Relaxed structures from a DFT study of EtCp adsorbed on Ir(111)

They can include metastable forms and reference structures, such as a clean host or a free molecule. Learned potentials proposed many of the starting structures, and made any amorphous part.

A slab (C7H9Ir96), relaxed in rev-vdW-DF2 with the first 64 atoms held:
112
Lattice="10.9144 0 0 -5.4572 9.4522 0 0 0 30" pbc="T T F"
Ir 1.364 0.788 6
Ir 4.093 0.788 6
Ir 6.822 0.788 6
Ir 9.55 0.788 6
Ir 0 3.151 6
Ir 2.729 3.151 6
Ir 5.457 3.151 6
Ir 8.186 3.151 6
Ir -1.364 5.514 6
Ir 1.364 5.514 6
Ir 4.093 5.514 6
Ir 6.822 5.514 6
Ir -2.729 7.877 6
Ir 0 7.877 6
Ir 2.729 7.877 6
Ir 5.457 7.877 6
Ir 0 0 8.228
Ir 2.729 0 8.228
Ir 5.457 0 8.228
Ir 8.186 0 8.228
Ir -1.364 2.363 8.228
Ir 1.364 2.363 8.228
Ir 4.093 2.363 8.228
Ir 6.822 2.363 8.228
Ir -2.729 4.726 8.228
Ir 0 4.726 8.228
Ir 2.729 4.726 8.228
Ir 5.457 4.726 8.228
Ir -4.093 7.089 8.228
Ir -1.364 7.089 8.228
Ir 1.364 7.089 8.228
Ir 4.093 7.089 8.228
Ir 0 1.575 10.456
Ir 2.729 1.575 10.456
Ir 5.457 1.575 10.456
Ir 8.186 1.575 10.456
Ir -1.364 3.938 10.456
Ir 1.364 3.938 10.456
Ir 4.093 3.938 10.456
Ir 6.822 3.938 10.456
Ir -2.729 6.301 10.456
Ir 0 6.301 10.456
Ir 2.729 6.301 10.456
Ir 5.457 6.301 10.456
Ir -4.093 8.665 10.456
Ir -1.364 8.665 10.456
Ir 1.364 8.665 10.456
Ir 4.093 8.665 10.456
Ir 1.364 0.788 12.684
Ir 4.093 0.788 12.684
Ir 6.822 0.788 12.684
Ir 9.55 0.788 12.684
Ir 0 3.151 12.684
Ir 2.729 3.151 12.684
Ir 5.457 3.151 12.684
Ir 8.186 3.151 12.684
Ir -1.364 5.514 12.684
Ir 1.364 5.514 12.684
Ir 4.093 5.514 12.684
Ir 6.822 5.514 12.684
Ir -2.729 7.877 12.684
Ir 0 7.877 12.684
Ir 2.729 7.877 12.684
Ir 5.457 7.877 12.684
Ir 2.734 0.011 14.891
Ir 5.461 0.002 14.903
Ir -1.355 2.364 14.892
Ir 1.377 2.378 14.909
Ir 4.098 2.389 14.924
Ir 6.82 2.365 14.892
Ir -2.726 4.721 14.901
Ir 0.021 4.722 14.908
Ir 2.736 4.726 14.928
Ir 5.44 4.715 14.911
Ir -1.349 7.081 14.895
Ir 1.384 7.076 14.915
Ir 4.084 7.068 14.913
Ir 6.814 7.077 14.897
Ir -5.454 9.45 14.896
Ir 2.735 9.442 14.893
Ir 2.738 1.53 17.058
Ir 0.001 1.56 17.078
Ir 5.49 1.556 17.078
Ir 8.205 1.569 17.078
Ir -1.366 3.925 17.077
Ir 6.857 3.925 17.075
Ir -2.716 6.297 17.077
Ir -0.027 6.317 17.059
Ir 5.506 6.312 17.052
Ir -4.08 8.655 17.078
Ir -1.361 8.654 17.075
Ir 1.375 8.683 17.074
Ir 4.108 8.683 17.07
Ir 1.352 3.913 17.154
Ir 4.127 3.903 17.306
Ir 2.73 6.326 17.251
C 1.868 4.236 19.195
C 3.255 3.667 19.345
C 4.196 4.758 19.332
C 2.038 5.72 19.257
C 3.439 6.04 19.3
H 5.408 1.736 19.469
H 2.865 1.567 19.587
H 1.255 6.371 19.647
H 3.848 6.956 19.728
H 1.087 3.797 19.829
H 5.194 4.704 19.771
C 3.421 2.376 20.109
C 4.841 1.924 20.405
H 4.836 0.983 20.972
H 5.403 2.675 20.98
H 2.878 2.521 21.065

A slab (C7H9Ir96), relaxed in rev-vdW-DF2 with the first 64 atoms held:
112
Lattice="10.9144 0 0 -5.4572 9.4522 0 0 0 30" pbc="T T F"
Ir 1.364 0.788 6
Ir 4.093 0.788 6
Ir 6.822 0.788 6
Ir 9.55 0.788 6
Ir 0 3.151 6
Ir 2.729 3.151 6
Ir 5.457 3.151 6
Ir 8.186 3.151 6
Ir -1.364 5.514 6
Ir 1.364 5.514 6
Ir 4.093 5.514 6
Ir 6.822 5.514 6
Ir -2.729 7.877 6
Ir 0 7.877 6
Ir 2.729 7.877 6
Ir 5.457 7.877 6
Ir 0 0 8.228
Ir 2.729 0 8.228
Ir 5.457 0 8.228
Ir 8.186 0 8.228
Ir -1.364 2.363 8.228
Ir 1.364 2.363 8.228
Ir 4.093 2.363 8.228
Ir 6.822 2.363 8.228
Ir -2.729 4.726 8.228
Ir 0 4.726 8.228
Ir 2.729 4.726 8.228
Ir 5.457 4.726 8.228
Ir -4.093 7.089 8.228
Ir -1.364 7.089 8.228
Ir 1.364 7.089 8.228
Ir 4.093 7.089 8.228
Ir 0 1.575 10.456
Ir 2.729 1.575 10.456
Ir 5.457 1.575 10.456
Ir 8.186 1.575 10.456
Ir -1.364 3.938 10.456
Ir 1.364 3.938 10.456
Ir 4.093 3.938 10.456
Ir 6.822 3.938 10.456
Ir -2.729 6.301 10.456
Ir 0 6.301 10.456
Ir 2.729 6.301 10.456
Ir 5.457 6.301 10.456
Ir -4.093 8.665 10.456
Ir -1.364 8.665 10.456
Ir 1.364 8.665 10.456
Ir 4.093 8.665 10.456
Ir 1.364 0.788 12.684
Ir 4.093 0.788 12.684
Ir 6.822 0.788 12.684
Ir 9.55 0.788 12.684
Ir 0 3.151 12.684
Ir 2.729 3.151 12.684
Ir 5.457 3.151 12.684
Ir 8.186 3.151 12.684
Ir -1.364 5.514 12.684
Ir 1.364 5.514 12.684
Ir 4.093 5.514 12.684
Ir 6.822 5.514 12.684
Ir -2.729 7.877 12.684
Ir 0 7.877 12.684
Ir 2.729 7.877 12.684
Ir 5.457 7.877 12.684
Ir 0.009 0.03 14.935
Ir 2.725 0 14.893
Ir 8.2 0.002 14.892
Ir -1.348 2.371 14.922
Ir 1.351 2.367 14.918
Ir 4.089 2.36 14.895
Ir 6.834 2.363 14.891
Ir -2.701 4.711 14.931
Ir 0.007 4.703 14.918
Ir 2.721 4.713 14.907
Ir 5.46 4.726 14.894
Ir -1.363 7.077 14.891
Ir 1.365 7.076 14.896
Ir 4.097 7.086 14.892
Ir 6.821 7.087 14.897
Ir 0.004 9.447 14.892
Ir 2.782 1.549 17.061
Ir 8.149 1.54 17.055
Ir 5.467 1.566 17.075
Ir 1.396 3.934 17.138
Ir 4.113 3.93 17.073
Ir 6.799 3.934 17.07
Ir -2.732 6.313 17.077
Ir 0.01 6.335 17.062
Ir 2.74 6.299 17.077
Ir 5.457 6.294 17.078
Ir -4.074 8.634 17.077
Ir 1.375 8.65 17.078
Ir 4.089 8.634 17.072
Ir -1.352 8.653 17.077
Ir 0.016 1.524 17.288
Ir -1.4 3.957 17.268
C 0.885 3.629 19.189
C -0.738 1.884 19.315
C 0.678 2.145 19.318
C -1.463 3.184 19.307
C -0.479 4.228 19.263
H 2.688 1.431 19.621
H -0.644 5.236 19.649
H 9.736 0.99 19.762
H 8.462 3.292 19.753
H 1.672 4.084 19.803
H 1.43 0.222 19.896
C 1.676 1.285 20.051
C 1.704 1.617 21.549
H 1.995 2.662 21.726
H 0.715 1.457 22.005
H 2.428 0.972 22.067

A slab (C7H9Ir96), relaxed in rev-vdW-DF2 with the first 64 atoms held:
112
Lattice="10.9144 0 0 -5.4572 9.4522 0 0 0 30" pbc="T T F"
Ir 1.364 0.788 6
Ir 4.093 0.788 6
Ir 6.822 0.788 6
Ir 9.55 0.788 6
Ir 0 3.151 6
Ir 2.729 3.151 6
Ir 5.457 3.151 6
Ir 8.186 3.151 6
Ir -1.364 5.514 6
Ir 1.364 5.514 6
Ir 4.093 5.514 6
Ir 6.822 5.514 6
Ir -2.729 7.877 6
Ir 0 7.877 6
Ir 2.729 7.877 6
Ir 5.457 7.877 6
Ir 0 0 8.228
Ir 2.729 0 8.228
Ir 5.457 0 8.228
Ir 8.186 0 8.228
Ir -1.364 2.363 8.228
Ir 1.364 2.363 8.228
Ir 4.093 2.363 8.228
Ir 6.822 2.363 8.228
Ir -2.729 4.726 8.228
Ir 0 4.726 8.228
Ir 2.729 4.726 8.228
Ir 5.457 4.726 8.228
Ir -4.093 7.089 8.228
Ir -1.364 7.089 8.228
Ir 1.364 7.089 8.228
Ir 4.093 7.089 8.228
Ir 0 1.575 10.456
Ir 2.729 1.575 10.456
Ir 5.457 1.575 10.456
Ir 8.186 1.575 10.456
Ir -1.364 3.938 10.456
Ir 1.364 3.938 10.456
Ir 4.093 3.938 10.456
Ir 6.822 3.938 10.456
Ir -2.729 6.301 10.456
Ir 0 6.301 10.456
Ir 2.729 6.301 10.456
Ir 5.457 6.301 10.456
Ir -4.093 8.665 10.456
Ir -1.364 8.665 10.456
Ir 1.364 8.665 10.456
Ir 4.093 8.665 10.456
Ir 1.364 0.788 12.684
Ir 4.093 0.788 12.684
Ir 6.822 0.788 12.684
Ir 9.55 0.788 12.684
Ir 0 3.151 12.684
Ir 2.729 3.151 12.684
Ir 5.457 3.151 12.684
Ir 8.186 3.151 12.684
Ir -1.364 5.514 12.684
Ir 1.364 5.514 12.684
Ir 4.093 5.514 12.684
Ir 6.822 5.514 12.684
Ir -2.729 7.877 12.684
Ir 0 7.877 12.684
Ir 2.729 7.877 12.684
Ir 5.457 7.877 12.684
Ir -0.002 0.016 14.906
Ir 2.729 -0.001 14.894
Ir 5.469 0.003 14.894
Ir 8.191 0.023 14.922
Ir -1.361 2.361 14.93
Ir 1.349 2.354 14.908
Ir 4.095 2.36 14.899
Ir 6.845 2.357 14.911
Ir -2.713 4.709 14.909
Ir -0.016 4.709 14.923
Ir 2.718 4.718 14.893
Ir 5.471 4.718 14.899
Ir -4.09 7.089 14.901
Ir -1.361 7.078 14.895
Ir 1.367 7.087 14.896
Ir 4.095 7.102 14.893
Ir 2.755 1.569 17.077
Ir 5.443 1.559 17.072
Ir 1.413 3.949 17.06
Ir 4.102 3.936 17.076
Ir 6.792 3.956 17.053
Ir -2.72 6.321 17.071
Ir 0.014 6.318 17.079
Ir 2.745 6.291 17.078
Ir 5.462 6.295 17.075
Ir -4.071 8.648 17.078
Ir 1.357 8.645 17.078
Ir 4.103 8.616 17.058
Ir -1.348 8.657 17.078
Ir 0.05 1.546 17.172
Ir 8.179 1.544 17.261
Ir -1.341 3.959 17.253
C -0.467 1.845 19.23
C -0.679 3.336 19.247
C 9.05 1.287 19.265
C 8.086 2.354 19.302
C -2.083 3.642 19.296
H -4.221 8.91 19.467
H 8.849 0.294 19.672
H 7.09 2.268 19.737
H 0.091 3.993 19.657
H -2.501 4.55 19.733
H 1.485 1.859 20.116
C 0.52 1.35 20.286
C -4.717 9.299 20.381
H 5.26 8.737 20.504
H -4.06 9.058 21.229
H 0.145 1.714 21.265

A slab (C7H9Ir96), relaxed in rev-vdW-DF2 with the first 64 atoms held:
112
Lattice="10.9144 0 0 -5.4572 9.4522 0 0 0 30" pbc="T T F"
Ir 1.364 0.788 6
Ir 4.093 0.788 6
Ir 6.822 0.788 6
Ir 9.55 0.788 6
Ir 0 3.151 6
Ir 2.729 3.151 6
Ir 5.457 3.151 6
Ir 8.186 3.151 6
Ir -1.364 5.514 6
Ir 1.364 5.514 6
Ir 4.093 5.514 6
Ir 6.822 5.514 6
Ir -2.729 7.877 6
Ir 0 7.877 6
Ir 2.729 7.877 6
Ir 5.457 7.877 6
Ir 0 0 8.228
Ir 2.729 0 8.228
Ir 5.457 0 8.228
Ir 8.186 0 8.228
Ir -1.364 2.363 8.228
Ir 1.364 2.363 8.228
Ir 4.093 2.363 8.228
Ir 6.822 2.363 8.228
Ir -2.729 4.726 8.228
Ir 0 4.726 8.228
Ir 2.729 4.726 8.228
Ir 5.457 4.726 8.228
Ir -4.093 7.089 8.228
Ir -1.364 7.089 8.228
Ir 1.364 7.089 8.228
Ir 4.093 7.089 8.228
Ir 0 1.575 10.456
Ir 2.729 1.575 10.456
Ir 5.457 1.575 10.456
Ir 8.186 1.575 10.456
Ir -1.364 3.938 10.456
Ir 1.364 3.938 10.456
Ir 4.093 3.938 10.456
Ir 6.822 3.938 10.456
Ir -2.729 6.301 10.456
Ir 0 6.301 10.456
Ir 2.729 6.301 10.456
Ir 5.457 6.301 10.456
Ir -4.093 8.665 10.456
Ir -1.364 8.665 10.456
Ir 1.364 8.665 10.456
Ir 4.093 8.665 10.456
Ir 1.364 0.788 12.684
Ir 4.093 0.788 12.684
Ir 6.822 0.788 12.684
Ir 9.55 0.788 12.684
Ir 0 3.151 12.684
Ir 2.729 3.151 12.684
Ir 5.457 3.151 12.684
Ir 8.186 3.151 12.684
Ir -1.364 5.514 12.684
Ir 1.364 5.514 12.684
Ir 4.093 5.514 12.684
Ir 6.822 5.514 12.684
Ir -2.729 7.877 12.684
Ir 0 7.877 12.684
Ir 2.729 7.877 12.684
Ir 5.457 7.877 12.684
Ir 5.459 0.001 14.899
Ir 1.369 2.351 14.891
Ir 4.099 2.361 14.891
Ir 6.823 2.359 14.895
Ir 9.554 2.354 14.89
Ir -2.728 4.732 14.897
Ir 0.005 4.726 14.892
Ir 2.74 4.732 14.895
Ir 5.466 4.737 14.904
Ir -1.366 7.092 14.892
Ir 1.375 7.094 14.893
Ir 4.116 7.096 14.918
Ir 6.812 7.095 14.914
Ir -2.75 9.428 14.934
Ir 2.758 9.435 14.935
Ir 5.462 9.432 14.927
Ir 0.006 1.627 17.053
Ir 2.755 1.593 17.065
Ir 5.464 1.58 17.078
Ir 8.181 1.597 17.073
Ir -1.354 3.938 17.076
Ir 1.381 3.938 17.076
Ir 4.1 3.929 17.075
Ir 6.84 3.925 17.073
Ir -2.68 6.275 17.066
Ir 0.013 6.298 17.08
Ir 2.703 6.277 17.062
Ir 5.471 6.272 17.123
Ir -1.328 8.66 17.08
Ir 1.354 8.662 17.079
Ir -4.043 8.684 17.286
Ir 4.067 8.689 17.283
C 5.473 6.825 19.18
C -4.257 7.726 19.27
C 4.293 7.735 19.269
C 4.741 9.097 19.323
C -4.674 9.102 19.356
H -3.301 7.373 19.666
H 3.333 7.393 19.658
H 9.625 0.456 19.775
H 1.2 1.701 19.841
H 5.47 5.914 19.789
H 2.6 0.629 19.937
C 1.522 0.694 20.157
C 1.277 0.509 21.662
H 0.209 0.6 21.909
H -3.837 8.972 22
H 1.821 1.274 22.235

A slab (C7H9Ir96), relaxed in rev-vdW-DF2 with the first 64 atoms held:
112
Lattice="10.9144 0 0 -5.4572 9.4522 0 0 0 30" pbc="T T F"
Ir 1.364 0.788 6
Ir 4.093 0.788 6
Ir 6.822 0.788 6
Ir 9.55 0.788 6
Ir 0 3.151 6
Ir 2.729 3.151 6
Ir 5.457 3.151 6
Ir 8.186 3.151 6
Ir -1.364 5.514 6
Ir 1.364 5.514 6
Ir 4.093 5.514 6
Ir 6.822 5.514 6
Ir -2.729 7.877 6
Ir 0 7.877 6
Ir 2.729 7.877 6
Ir 5.457 7.877 6
Ir 0 0 8.228
Ir 2.729 0 8.228
Ir 5.457 0 8.228
Ir 8.186 0 8.228
Ir -1.364 2.363 8.228
Ir 1.364 2.363 8.228
Ir 4.093 2.363 8.228
Ir 6.822 2.363 8.228
Ir -2.729 4.726 8.228
Ir 0 4.726 8.228
Ir 2.729 4.726 8.228
Ir 5.457 4.726 8.228
Ir -4.093 7.089 8.228
Ir -1.364 7.089 8.228
Ir 1.364 7.089 8.228
Ir 4.093 7.089 8.228
Ir 0 1.575 10.456
Ir 2.729 1.575 10.456
Ir 5.457 1.575 10.456
Ir 8.186 1.575 10.456
Ir -1.364 3.938 10.456
Ir 1.364 3.938 10.456
Ir 4.093 3.938 10.456
Ir 6.822 3.938 10.456
Ir -2.729 6.301 10.456
Ir 0 6.301 10.456
Ir 2.729 6.301 10.456
Ir 5.457 6.301 10.456
Ir -4.093 8.665 10.456
Ir -1.364 8.665 10.456
Ir 1.364 8.665 10.456
Ir 4.093 8.665 10.456
Ir 1.364 0.788 12.684
Ir 4.093 0.788 12.684
Ir 6.822 0.788 12.684
Ir 9.55 0.788 12.684
Ir 0 3.151 12.684
Ir 2.729 3.151 12.684
Ir 5.457 3.151 12.684
Ir 8.186 3.151 12.684
Ir -1.364 5.514 12.684
Ir 1.364 5.514 12.684
Ir 4.093 5.514 12.684
Ir 6.822 5.514 12.684
Ir -2.729 7.877 12.684
Ir 0 7.877 12.684
Ir 2.729 7.877 12.684
Ir 5.457 7.877 12.684
Ir -1.36 2.362 14.9
Ir 1.369 2.356 14.894
Ir 4.097 2.362 14.896
Ir 6.827 2.375 14.898
Ir -2.727 4.746 14.914
Ir -0.002 4.726 14.893
Ir 2.741 4.726 14.894
Ir 5.47 4.745 14.915
Ir -4.088 7.083 14.924
Ir -1.379 7.072 14.92
Ir 1.367 7.086 14.902
Ir 4.116 7.077 14.917
Ir -5.442 9.435 14.909
Ir -2.734 9.433 14.911
Ir -0.007 9.441 14.893
Ir 2.742 9.443 14.898
Ir 0.01 1.583 17.076
Ir 2.745 1.581 17.077
Ir 5.47 1.566 17.078
Ir 8.196 1.567 17.077
Ir -1.332 3.913 17.076
Ir 1.378 3.928 17.079
Ir 4.086 3.916 17.073
Ir 6.834 3.887 17.052
Ir 0.035 6.284 17.079
Ir 2.718 6.283 17.077
Ir -4.085 8.691 17.15
Ir -1.317 8.676 17.06
Ir 1.373 8.664 17.079
Ir 4.065 8.68 17.061
Ir -2.685 6.286 17.263
Ir 5.438 6.29 17.261
C -4.086 8.133 19.213
C -3.337 5.84 19.31
C 6.088 5.836 19.306
C -2.903 7.208 19.259
C 5.646 7.203 19.258
H 5.516 5.019 19.748
H 4.688 7.54 19.662
H -1.945 7.551 19.657
H -2.762 5.027 19.755
H 0.485 0.48 19.982
H 2.248 0.487 19.979
C -4.088 9.304 20.185
C -4.082 8.852 21.651
H 5.947 8.244 21.89
H -3.189 8.251 21.883
H 1.375 0.27 22.322
